Relaxed crystal structures

MgV2CN2 (P-3m1), relaxed in r2SCAN:
{"group": "P-3m1", "cell": {"a": 2.923, "c": 7.325}, "sites": [["C", "1a", 0, 0, 0], ["V", "2d", "1/3", "2/3", 0.1569], ["N", "2d", "2/3", "1/3", 0.3175], ["Mg", "1b", 0, 0, 0.5]]}

Mg2V3CN4 (R-3m), relaxed in r2SCAN:
{"group": "R-3m", "cell": {"a": 2.926, "c": 36.864}, "sites": [["C", "3a", 0, 0, 0], ["Mg", "6c", 0, 0, 0.0992], ["N", "6c", 0, 0, 0.1976], ["V", "6c", 0, 0, 0.3022], ["N", "6c", 0, 0, 0.3964], ["V", "3b", 0, 0, 0.5]]}

Mg3V6C2N6 (P-31m), relaxed in r2SCAN:
{"group": "P-31m", "cell": {"a": 5.024, "c": 7.423}, "sites": [["C", "2c", "1/3", "2/3", 0], ["V", "6k", 0.361, 0, 0.1645], ["N", "6k", 0.6671, 0, 0.3185], ["Mg", "1b", 0, 0, 0.5], ["Mg", "2d", "1/3", "2/3", 0.5]]}

Mg2Ti3CN4 (R-3m), relaxed in r2SCAN:
{"group": "R-3m", "cell": {"a": 3.02, "c": 37.448}, "sites": [["C", "3a", 0, 0, 0], ["Mg", "6c", 0, 0, 0.1003], ["N", "6c", 0, 0, 0.1971], ["Ti", "6c", 0, 0, 0.2991], ["N", "6c", 0, 0, 0.3977], ["Ti", "3b", 0, 0, 0.5]]}

MgTi2CN2 (Immm), relaxed in r2SCAN:
{"group": "Immm", "cell": {"a": 3.013, "b": 4.295, "c": 9.223}, "sites": [["Mg", "2a", 0, 0, 0], ["Ti", "4i", 0, 0, 0.3358], ["C", "2d", 0.5, 0, 0.5], ["N", "4j", 0.5, 0, 0.8203]]}

MgTi2CN2 (P63/mmc), relaxed in r2SCAN:
{"group": "P6_3/mmc", "cell": {"a": 3.024, "c": 15.155}, "sites": [["C", "2a", 0, 0, 0], ["Ti", "4f", "1/3", "2/3", 0.0843], ["N", "4f", "2/3", "1/3", 0.1584], ["Mg", "2b", 0, 0, 0.25]]}
